Relaxed structures from a DFT study of a vacancy of C in SiC (P63mc)

They can include metastable forms and reference structures, such as a clean host or a free molecule. Learned potentials proposed many of the starting structures, and made any amorphous part.

A periodic cell (C199Si200, charge +2), relaxed in HSE06:
399
Lattice="15.3638 0 0 -7.6819 13.3055 0 0 0 20.1123" pbc="T T T"
C -0.002 0.001 1.887
C 3.073 0 1.888
C 6.147 0.001 1.887
C 9.218 0 1.885
C 12.291 0 1.885
C -1.537 2.662 1.885
C 1.535 2.662 1.887
C 4.61 2.662 1.887
C 7.682 2.662 1.885
C 10.754 2.661 1.885
C -3.073 5.322 1.885
C 0 5.322 1.885
C 3.073 5.323 1.886
C 6.145 5.322 1.885
C 9.218 5.322 1.885
C -4.609 7.983 1.885
C -1.537 7.983 1.885
C 1.536 7.983 1.885
C 4.609 7.983 1.885
C 7.682 7.983 1.885
C -6.146 10.643 1.887
C -3.073 10.643 1.887
C 0 10.644 1.886
C 3.072 10.644 1.885
C 6.145 10.644 1.886
Si -0.005 1.777 2.506
Si 3.073 1.783 2.484
Si 6.15 1.777 2.506
Si 9.22 1.774 2.51
Si 12.289 1.774 2.51
Si -1.538 4.437 2.51
Si 1.536 4.441 2.509
Si 4.609 4.441 2.509
Si 7.683 4.437 2.51
Si 10.754 4.435 2.511
Si -3.072 7.095 2.51
Si 0.001 7.097 2.51
Si 3.072 7.098 2.511
Si 6.144 7.097 2.51
Si 9.217 7.095 2.51
Si -4.609 9.752 2.506
Si -1.532 9.754 2.509
Si 1.538 9.757 2.511
Si 4.607 9.757 2.511
Si 7.677 9.754 2.509
Si -6.154 12.414 2.484
Si -3.065 12.414 2.484
Si 0.005 12.416 2.509
Si 3.073 12.417 2.51
Si 6.14 12.416 2.509
C -0.001 1.775 4.404
C 3.073 1.781 4.416
C 6.147 1.775 4.404
C 9.218 1.774 4.405
C 12.291 1.774 4.405
C -1.536 4.436 4.405
C 1.537 4.434 4.406
C 4.608 4.434 4.406
C 7.681 4.436 4.405
C 10.754 4.435 4.405
C -3.073 7.096 4.405
C 0 7.097 4.406
C 3.072 7.096 4.406
C 6.145 7.097 4.406
C 9.218 7.096 4.405
C -4.609 9.756 4.404
C -1.537 9.759 4.406
C 1.536 9.758 4.406
C 4.609 9.758 4.406
C 7.682 9.759 4.406
C -6.152 12.415 4.416
C -3.067 12.415 4.416
C -0.002 12.418 4.406
C 3.073 12.418 4.406
C 6.147 12.418 4.406
Si 3.073 0 4.826
Si 6.159 0.009 5.015
Si 9.221 0.001 5.023
Si 12.288 0.001 5.023
Si 15.35 0.009 5.015
Si 1.522 2.669 5.015
Si 4.623 2.669 5.015
Si 7.688 2.665 5.022
Si 10.754 2.663 5.025
Si 13.82 2.665 5.022
Si -0.003 5.324 5.023
Si 3.072 5.326 5.025
Si 6.148 5.324 5.023
Si 9.219 5.322 5.025
Si 12.29 5.322 5.025
Si -1.536 7.98 5.023
Si 1.537 7.984 5.026
Si 4.608 7.984 5.026
Si 7.681 7.98 5.023
Si 10.754 7.976 5.022
Si -3.073 10.628 5.015
Si 0.003 10.643 5.025
Si 3.073 10.644 5.026
Si 6.142 10.643 5.025
Si 9.218 10.628 5.015
C -1.535 2.66 6.912
C 1.551 2.653 6.905
C 4.594 2.653 6.905
C 7.68 2.66 6.912
C 10.754 2.661 6.912
C -3.073 5.322 6.912
C 0.004 5.321 6.911
C 3.072 5.321 6.913
C 6.141 5.321 6.911
C 9.218 5.322 6.912
C -4.609 7.985 6.912
C -1.536 7.988 6.911
C 1.536 7.984 6.913
C 4.609 7.984 6.913
C 7.681 7.988 6.911
C -0.001 10.645 6.913
C 3.073 10.644 6.913
C 6.146 10.645 6.913
C -6.147 10.662 6.905
C -3.072 10.662 6.905
C -7.668 13.296 6.905
C -1.551 13.296 6.905
C 1.533 13.303 6.911
C 4.612 13.303 6.911
Si 10.754 0.891 7.546
Si 9.222 3.55 7.545
Si 12.287 3.55 7.545
Si -1.54 6.208 7.546
Si 1.537 6.213 7.545
Si 4.608 6.213 7.545
Si 7.685 6.208 7.546
Si 10.754 6.205 7.545
Si 0.004 8.869 7.545
Si 3.072 8.87 7.544
Si 6.142 8.869 7.545
Si 1.539 11.529 7.545
Si 4.606 11.529 7.545
Si 1.447 0.939 7.585
Si 4.698 0.938 7.585
Si 7.695 0.896 7.55
Si 13.814 0.896 7.55
Si -0.015 3.555 7.55
Si 3.073 3.563 7.552
Si 6.16 3.555 7.55
Si -3.075 8.855 7.55
Si 9.22 8.855 7.55
Si -4.609 11.429 7.585
Si -1.524 11.524 7.552
Si 7.669 11.524 7.552
C 1.542 0.884 9.432
C 4.603 0.884 9.432
C 7.68 0.887 9.434
C 10.754 0.888 9.434
C 13.829 0.887 9.434
C 0.001 3.547 9.434
C 6.144 3.547 9.434
C 9.217 3.548 9.434
C 12.291 3.548 9.434
C 3.073 3.551 9.434
C -1.537 6.209 9.434
C 1.536 6.21 9.434
C 4.609 6.21 9.434
C 7.682 6.209 9.434
C 10.754 6.21 9.434
C -3.074 8.872 9.434
C 0 8.87 9.434
C 3.073 8.87 9.434
C 6.145 8.87 9.434
C 9.219 8.872 9.434
C -4.609 11.538 9.432
C -1.535 11.53 9.434
C 1.536 11.532 9.434
C 4.609 11.532 9.434
C 7.68 11.53 9.434
Si 3.072 0 10.07
Si 1.538 2.678 10.066
Si 4.607 2.678 10.066
Si 7.685 2.663 10.063
Si 10.754 2.662 10.06
Si 13.824 2.663 10.063
Si -3.073 5.322 10.06
Si 0 5.327 10.06
Si 3.073 5.331 10.062
Si 6.145 5.327 10.06
Si 9.218 5.322 10.06
Si -1.533 7.981 10.06
Si 1.538 7.984 10.06
Si 4.607 7.984 10.06
Si 7.678 7.981 10.06
Si 10.754 7.98 10.063
Si -3.058 10.638 10.066
Si 0.007 10.64 10.062
Si 3.073 10.643 10.06
Si 6.138 10.64 10.062
Si 9.203 10.638 10.066
Si -1.523 13.296 10.066
Si 1.54 13.303 10.06
Si 4.605 13.303 10.06
Si 7.668 13.296 10.066
C 0.002 0.001 11.941
C 3.073 0 11.939
C 6.143 0.001 11.941
C 9.218 0.001 11.942
C 12.291 0.001 11.942
C -1.537 2.661 11.942
C 1.537 2.659 11.941
C 4.609 2.659 11.941
C 7.682 2.661 11.942
C 10.754 2.661 11.942
C -3.073 5.322 11.942
C -0.001 5.322 11.942
C 3.073 5.322 11.942
C 6.146 5.322 11.942
C 9.218 5.322 11.942
C -4.609 7.983 11.942
C -1.537 7.983 11.942
C 1.536 7.983 11.942
C 4.609 7.983 11.942
C 7.682 7.983 11.942
C -6.144 10.646 11.941
C -3.075 10.646 11.941
C 0 10.645 11.942
C 3.073 10.645 11.942
C 6.145 10.645 11.942
Si -0.003 1.776 12.575
Si 3.073 1.776 12.576
Si 6.148 1.776 12.575
Si 9.219 1.774 12.574
Si 12.289 1.774 12.574
Si -1.538 4.436 12.574
Si 1.536 4.438 12.574
Si 4.609 4.438 12.574
Si 7.683 4.436 12.574
Si 10.754 4.435 12.574
Si -3.073 7.095 12.574
Si 0 7.097 12.574
Si 3.073 7.098 12.574
Si 6.145 7.097 12.574
Si 9.218 7.095 12.574
Si -4.609 9.754 12.575
Si -1.534 9.755 12.574
Si 1.537 9.757 12.574
Si 4.608 9.757 12.574
Si 7.679 9.755 12.574
Si -6.148 12.418 12.576
Si -3.071 12.418 12.576
Si 0.003 12.417 12.574
Si 3.073 12.418 12.574
Si 6.142 12.417 12.574
C 0 1.774 14.462
C 3.072 1.774 14.462
C 6.145 1.774 14.462
C 9.218 1.774 14.463
C 12.291 1.774 14.463
C -1.537 4.435 14.463
C 1.536 4.435 14.462
C 4.609 4.435 14.462
C 7.682 4.435 14.463
C 10.754 4.435 14.463
C -3.073 7.096 14.463
C 0 7.096 14.463
C 3.072 7.096 14.463
C 6.145 7.096 14.463
C 9.218 7.096 14.463
C -4.609 9.758 14.462
C -1.537 9.758 14.462
C 1.536 9.757 14.463
C 4.609 9.758 14.463
C 7.682 9.758 14.462
C -6.145 12.419 14.462
C -3.074 12.419 14.462
C -0.001 12.419 14.462
C 3.072 12.419 14.463
C 6.146 12.419 14.462
Si -0.001 0 15.085
Si 3.072 0 15.086
Si 6.146 0 15.085
Si 9.219 0.001 15.085
Si 12.29 0.001 15.085
Si -1.538 2.662 15.085
Si 1.535 2.662 15.085
Si 4.61 2.662 15.085
Si 7.683 2.662 15.085
Si 10.754 2.662 15.085
Si -3.073 5.322 15.085
Si -0.001 5.323 15.085
Si 3.072 5.323 15.085
Si 6.146 5.323 15.085
Si 9.218 5.322 15.085
Si -4.609 7.982 15.085
Si -1.537 7.983 15.085
Si 1.536 7.983 15.085
Si 4.609 7.983 15.085
Si 7.682 7.983 15.085
Si -6.146 10.644 15.085
Si -3.073 10.644 15.085
Si 0 10.644 15.085
Si 3.072 10.645 15.085
Si 6.145 10.644 15.085
C 0 0 16.97
C 3.072 0 16.971
C 6.145 0 16.97
C 9.218 0 16.97
C 12.291 0 16.97
C -1.537 2.661 16.97
C 1.536 2.661 16.97
C 4.609 2.661 16.97
C 7.682 2.661 16.97
C 10.754 2.661 16.97
C -3.073 5.322 16.97
C 0 5.322 16.97
C 3.072 5.322 16.97
C 6.145 5.322 16.97
C 9.218 5.322 16.97
C -4.609 7.984 16.97
C -1.537 7.984 16.97
C 1.536 7.983 16.97
C 4.609 7.983 16.97
C 7.682 7.984 16.97
C -6.146 10.645 16.97
C -3.073 10.645 16.97
C 0 10.644 16.97
C 3.072 10.644 16.97
C 6.145 10.644 16.97
Si 1.535 0.888 17.595
Si 4.61 0.888 17.595
Si 7.683 0.887 17.597
Si 10.754 0.887 17.597
Si 13.826 0.887 17.597
Si -0.001 3.549 17.597
Si 3.072 3.549 17.596
Si 6.146 3.549 17.597
Si 9.218 3.548 17.597
Si 12.29 3.548 17.597
Si -1.537 6.209 17.597
Si 1.536 6.21 17.597
Si 4.609 6.21 17.597
Si 7.682 6.209 17.597
Si 10.754 6.209 17.597
Si -3.073 8.869 17.597
Si 0 8.87 17.597
Si 3.073 8.87 17.598
Si 6.145 8.87 17.597
Si 9.218 8.87 17.597
Si -4.609 11.531 17.595
Si -1.536 11.531 17.596
Si 1.537 11.531 17.597
Si 4.608 11.531 17.597
Si 7.681 11.531 17.596
C 1.536 0.887 19.491
C 4.609 0.887 19.491
C 7.682 0.887 19.491
C 10.754 0.887 19.49
C 13.827 0.887 19.491
C -0.001 3.548 19.491
C 3.072 3.549 19.491
C 6.146 3.548 19.491
C 9.218 3.548 19.49
C 12.291 3.548 19.49
C -1.537 6.209 19.49
C 1.536 6.209 19.49
C 4.609 6.209 19.49
C 7.682 6.209 19.49
C 10.754 6.209 19.49
C -3.073 8.87 19.491
C 0 8.87 19.49
C 3.073 8.87 19.49
C 6.145 8.87 19.49
C 9.218 8.87 19.491
C -4.609 11.531 19.491
C -1.536 11.531 19.491
C 1.536 11.531 19.49
C 4.609 11.531 19.49
C 7.681 11.531 19.491
Si 3.072 0 20.097
Si 6.148 0 20.103
Si 9.219 -0.001 20.108
Si 12.29 -0.001 20.108
Si 15.361 0 20.103
Si -1.538 2.662 20.107
Si 1.535 2.663 20.103
Si 4.61 2.663 20.103
Si 7.683 2.662 20.107
Si 10.754 2.661 20.108
Si -3.073 5.322 20.108
Si 0 5.324 20.108
Si 3.073 5.324 20.108
Si 6.145 5.324 20.108
Si 9.218 5.322 20.108
Si -4.609 7.982 20.107
Si -1.536 7.983 20.108
Si 1.537 7.984 20.109
Si 4.608 7.984 20.109
Si 7.681 7.983 20.108
Si -3.072 10.643 20.103
Si 0.001 10.643 20.108
Si 3.072 10.644 20.109
Si 6.144 10.643 20.108
Si 9.217 10.643 20.103

A periodic cell (C199Si200, charge +1, net moment 1 μB), relaxed in HSE06:
399
Lattice="15.3638 0 0 -7.6819 13.3055 0 0 0 20.1123" pbc="T T T"
Si 0.006 0 0.003
Si 12.295 0.001 -0.001
Si -1.533 2.663 -0.001
Si -3.07 5.324 -0.002
Si 0.002 5.324 -0.002
Si -4.607 7.986 -0.001
Si -1.534 7.985 -0.002
Si 7.684 7.987 -0.001
Si 6.147 10.646 0
Si -6.142 10.65 0.003
C 0.013 0.001 1.899
C 3.085 0.007 1.883
C 6.157 0.005 1.877
C 9.226 0.003 1.882
C 12.299 0.001 1.887
C -1.531 2.663 1.887
C 1.539 2.664 1.882
C 4.619 2.669 1.877
C 7.689 2.666 1.881
C 10.76 2.663 1.885
C -3.069 5.325 1.886
C 0.003 5.324 1.887
C 3.075 5.325 1.884
C 6.152 5.328 1.882
C 9.223 5.326 1.885
C -4.606 7.987 1.887
C -1.534 7.986 1.887
C 1.538 7.985 1.886
C 4.611 7.986 1.885
C 7.687 7.99 1.887
C -3.069 10.645 1.882
C 0.003 10.645 1.884
C 3.076 10.646 1.885
C 6.15 10.647 1.888
C -6.139 10.656 1.899
Si 0.004 1.777 2.513
Si 3.082 1.787 2.488
Si 6.155 1.78 2.502
Si 9.225 1.777 2.509
Si 12.296 1.776 2.513
Si -1.534 4.437 2.513
Si 1.54 4.437 2.513
Si 4.615 4.445 2.505
Si 7.687 4.44 2.509
Si 10.758 4.438 2.512
Si -3.07 7.098 2.513
Si 0.002 7.098 2.514
Si 3.075 7.099 2.512
Si 6.149 7.102 2.511
Si 9.222 7.1 2.513
Si -4.604 9.76 2.513
Si -1.533 9.76 2.513
Si 1.539 9.758 2.512
Si 4.612 9.759 2.513
Si 7.686 9.763 2.516
Si -6.124 12.431 2.524
Si -3.057 12.42 2.489
Si 0.011 12.419 2.505
Si 3.08 12.419 2.511
Si 6.153 12.419 2.516
C 0.007 1.775 4.409
C 3.089 1.808 4.385
C 6.154 1.779 4.398
C 9.225 1.776 4.403
C 12.296 1.774 4.407
C -1.534 4.435 4.407
C 1.539 4.431 4.411
C 7.686 4.44 4.403
C 10.758 4.437 4.406
C 4.617 4.451 4.397
C -3.072 7.099 4.407
C 0 7.096 4.409
C 3.073 7.097 4.406
C 6.15 7.105 4.405
C 9.221 7.101 4.407
C -4.606 9.763 4.409
C -1.539 9.762 4.411
C 1.537 9.757 4.406
C 4.611 9.759 4.407
C 7.691 9.771 4.411
C -3.036 12.416 4.385
C 0.017 12.418 4.397
C 3.083 12.419 4.405
C 6.161 12.42 4.411
C -6.096 12.447 4.459
Si 0.011 0.007 5.032
Si 6.175 0.003 5.004
Si 9.23 0.002 5.021
Si 12.299 0.001 5.026
Si 3.167 0.055 4.969
Si -1.534 2.662 5.026
Si 1.54 2.656 5.022
Si 4.626 2.685 5.004
Si 7.691 2.667 5.02
Si 10.759 2.663 5.025
Si -3.071 5.323 5.026
Si 0.001 5.321 5.026
Si 3.075 5.325 5.024
Si 6.153 5.332 5.021
Si 9.222 5.326 5.025
Si -4.608 7.985 5.026
Si -1.537 7.985 5.026
Si 1.536 7.983 5.027
Si 4.609 7.985 5.026
Si 7.686 7.99 5.026
Si 0.003 10.645 5.024
Si 3.074 10.644 5.026
Si 6.146 10.645 5.029
Si -6.134 10.651 5.032
Si -3.075 10.651 5.022
C 1.566 2.599 6.915
C 4.607 2.675 6.89
C 7.684 2.663 6.907
C 10.757 2.661 6.912
C 13.83 2.654 6.915
C -3.073 5.322 6.913
C 0.005 5.308 6.914
C 3.068 5.313 6.911
C 6.144 5.323 6.909
C 9.219 5.324 6.912
C -1.546 7.995 6.914
C 1.53 7.98 6.913
C 4.602 7.978 6.913
C 7.676 7.984 6.914
C 10.749 7.989 6.915
C -0.01 10.645 6.911
C 3.064 10.641 6.913
C 6.131 10.636 6.916
C 9.195 10.644 6.917
C -3.112 10.701 6.915
C -1.526 13.297 6.89
C 1.536 13.304 6.909
C 4.606 13.3 6.914
C 7.67 13.286 6.917
Si 4.644 0.908 7.461
Si 7.691 0.895 7.541
Si 10.753 0.888 7.544
Si 0.001 3.527 7.549
Si 3.072 3.543 7.543
Si 12.291 3.549 7.544
Si 6.156 3.552 7.541
Si 9.222 3.55 7.541
Si -1.54 6.207 7.545
Si 1.535 6.206 7.543
Si 4.604 6.205 7.542
Si 7.682 6.207 7.544
Si 10.755 6.209 7.544
Si -3.091 8.882 7.549
Si -0.004 8.871 7.543
Si 3.067 8.867 7.543
Si 6.135 8.863 7.545
Si -1.541 11.533 7.543
Si 1.53 11.53 7.542
Si 4.598 11.526 7.545
Si 1.483 0.835 7.612
Si 13.813 0.887 7.552
Si 9.211 8.858 7.552
Si -4.681 11.511 7.612
Si 7.654 11.516 7.554
C 4.575 0.868 9.37
C 7.672 0.885 9.427
C 10.748 0.886 9.434
C 13.819 0.883 9.439
C -0.003 3.542 9.435
C 3.064 3.544 9.429
C 6.138 3.541 9.427
C 9.214 3.546 9.432
C 12.289 3.546 9.435
C -1.54 6.208 9.434
C 1.532 6.206 9.433
C 4.604 6.205 9.433
C 7.677 6.204 9.434
C 10.752 6.208 9.435
C -3.08 8.871 9.435
C -0.005 8.869 9.433
C 3.067 8.867 9.434
C 6.139 8.865 9.436
C 9.21 8.865 9.439
C -1.544 11.526 9.429
C 1.53 11.53 9.433
C 4.601 11.528 9.436
C 7.671 11.525 9.441
C 1.519 0.88 9.467
C -4.624 11.52 9.467
Si 4.597 2.655 10.036
Si -1.548 13.298 10.036
Si 1.53 2.667 10.068
Si 7.678 2.659 10.055
Si 10.751 2.66 10.057
Si 13.822 2.658 10.062
Si -0.003 5.321 10.057
Si 3.068 5.322 10.056
Si 6.14 5.318 10.055
Si 9.215 5.32 10.057
Si 12.288 5.321 10.058
Si -1.539 7.981 10.057
Si 1.532 7.981 10.057
Si 4.602 7.979 10.058
Si 7.673 7.976 10.06
Si 10.749 7.98 10.062
Si -3.071 10.636 10.068
Si -0.003 10.641 10.056
Si 3.065 10.641 10.058
Si 6.132 10.637 10.063
Si 9.196 10.631 10.076
Si -4.622 13.299 10.068
Si 1.53 13.303 10.055
Si 4.598 13.301 10.06
Si 7.659 13.293 10.076
C 6.134 0.001 11.924
C 9.212 -0.001 11.938
C 1.533 2.659 11.946
C 4.604 2.651 11.924
C 7.678 2.659 11.938
C 10.751 2.66 11.941
C 13.824 2.659 11.944
C -0.004 5.319 11.941
C 3.068 5.318 11.939
C 6.142 5.318 11.938
C 9.215 5.32 11.941
C 12.288 5.321 11.942
C -1.541 7.982 11.941
C 1.532 7.981 11.941
C 4.604 7.98 11.942
C 7.677 7.98 11.944
C 10.751 7.982 11.944
C -3.076 10.642 11.946
C -0.006 10.643 11.939
C 3.067 10.642 11.942
C 6.139 10.641 11.946
C -4.612 13.304 11.943
C 4.603 13.303 11.944
C 9.21 10.64 11.952
C 7.674 13.301 11.952
Si -0.006 1.773 12.576
Si 3.07 1.773 12.573
Si 6.142 1.772 12.564
Si 9.215 1.773 12.57
Si 12.286 1.772 12.573
Si -1.54 4.434 12.573
Si 1.532 4.435 12.574
Si 4.605 4.43 12.564
Si 7.679 4.433 12.57
Si 10.752 4.434 12.572
Si -3.076 7.094 12.573
Si -0.004 7.094 12.571
Si 3.069 7.094 12.571
Si 6.14 7.092 12.572
Si 9.214 7.094 12.573
Si -4.613 9.754 12.576
Si -1.538 9.754 12.574
Si 1.532 9.755 12.571
Si 4.602 9.754 12.574
Si 7.673 9.752 12.579
Si -6.151 12.415 12.577
Si -3.075 12.417 12.573
Si -0.007 12.418 12.564
Si 3.067 12.416 12.572
Si 6.136 12.414 12.579
C -0.002 1.773 14.465
C 3.071 1.773 14.461
C 6.143 1.773 14.456
C 9.217 1.774 14.46
C 12.289 1.773 14.463
C -1.538 4.434 14.463
C 1.534 4.434 14.463
C 4.607 4.432 14.456
C 7.68 4.434 14.46
C 10.753 4.434 14.462
C -3.075 7.096 14.463
C -0.002 7.095 14.462
C 3.07 7.095 14.462
C 6.143 7.095 14.462
C 9.216 7.096 14.463
C -4.611 9.756 14.465
C -1.538 9.756 14.463
C 1.534 9.757 14.462
C 4.606 9.756 14.464
C 7.678 9.756 14.467
C -6.147 12.418 14.465
C -3.074 12.418 14.461
C -0.004 12.419 14.456
C 3.07 12.417 14.462
C 6.142 12.416 14.467
Si 3.072 0 15.085
Si 6.144 0 15.082
Si 9.216 0 15.081
Si 12.288 -0.001 15.086
Si 15.361 -0.001 15.087
Si 1.535 2.661 15.085
Si 4.608 2.66 15.081
Si 7.68 2.66 15.08
Si 10.753 2.661 15.084
Si 13.825 2.66 15.086
Si -0.002 5.322 15.085
Si 3.072 5.321 15.082
Si 6.144 5.32 15.081
Si 9.217 5.321 15.084
Si 12.289 5.321 15.085
Si -1.538 7.982 15.085
Si 1.534 7.982 15.083
Si 4.607 7.982 15.085
Si 7.68 7.981 15.086
Si 10.753 7.982 15.086
Si -3.074 10.643 15.085
Si -0.002 10.644 15.082
Si 3.07 10.644 15.085
Si 6.142 10.643 15.088
Si 9.216 10.643 15.087
C 0 0 16.972
C 3.073 0.001 16.97
C 6.147 0.001 16.967
C 9.219 0 16.967
C 12.292 0 16.972
C -1.536 2.661 16.971
C 1.537 2.661 16.97
C 4.61 2.662 16.967
C 7.682 2.662 16.966
C 10.755 2.661 16.969
C -3.073 5.323 16.971
C 0 5.323 16.97
C 3.073 5.322 16.968
C 6.146 5.323 16.967
C 9.219 5.323 16.969
C -4.61 7.984 16.972
C -1.536 7.983 16.97
C 1.536 7.984 16.969
C 4.609 7.984 16.97
C 7.682 7.984 16.972
C -6.146 10.645 16.972
C -3.073 10.645 16.97
C 0 10.645 16.968
C 3.073 10.645 16.97
C 6.145 10.645 16.973
Si 1.537 0.888 17.598
Si 4.611 0.888 17.595
Si 7.684 0.888 17.594
Si 10.756 0.888 17.597
Si 13.829 0.887 17.601
Si 0 3.549 17.598
Si 3.074 3.549 17.595
Si 6.147 3.55 17.594
Si 9.219 3.549 17.596
Si 12.292 3.549 17.599
Si -1.536 6.21 17.599
Si 1.537 6.21 17.597
Si 4.61 6.21 17.597
Si 7.683 6.21 17.597
Si 10.755 6.21 17.599
Si -3.072 8.87 17.598
Si 0 8.871 17.597
Si 3.073 8.871 17.598
Si 6.145 8.871 17.6
Si 9.219 8.872 17.601
Si -4.609 11.532 17.598
Si -1.535 11.532 17.595
Si 1.537 11.532 17.597
Si 4.609 11.532 17.6
Si 7.682 11.532 17.601
C 1.54 0.889 19.491
C 4.614 0.89 19.487
C 7.687 0.89 19.486
C 10.759 0.889 19.49
C 13.833 0.887 19.495
C 12.294 3.549 19.491
C 0.002 3.55 19.49
C 3.075 3.55 19.488
C 6.15 3.552 19.486
C 9.222 3.551 19.489
C -1.534 6.211 19.491
C 1.538 6.21 19.489
C 4.611 6.211 19.489
C 7.685 6.213 19.49
C 10.757 6.212 19.491
C -3.07 8.871 19.49
C 0.002 8.871 19.489
C 3.074 8.871 19.49
C 6.147 8.872 19.492
C 9.221 8.875 19.495
C -4.606 11.534 19.491
C -1.534 11.533 19.488
C 1.539 11.533 19.489
C 4.611 11.532 19.492
C 7.685 11.533 19.495
Si 3.077 0.003 20.103
Si 6.152 0.003 20.102
Si 9.223 0.002 20.107
Si 1.538 2.664 20.105
Si 4.615 2.666 20.102
Si 7.687 2.664 20.106
Si 10.758 2.663 20.109
Si 3.074 5.325 20.108
Si 6.149 5.326 20.107
Si 9.221 5.325 20.109
Si 1.538 7.984 20.11
Si 4.611 7.985 20.11
Si -3.069 10.645 20.105
Si 0.003 10.645 20.108
Si 3.075 10.645 20.11
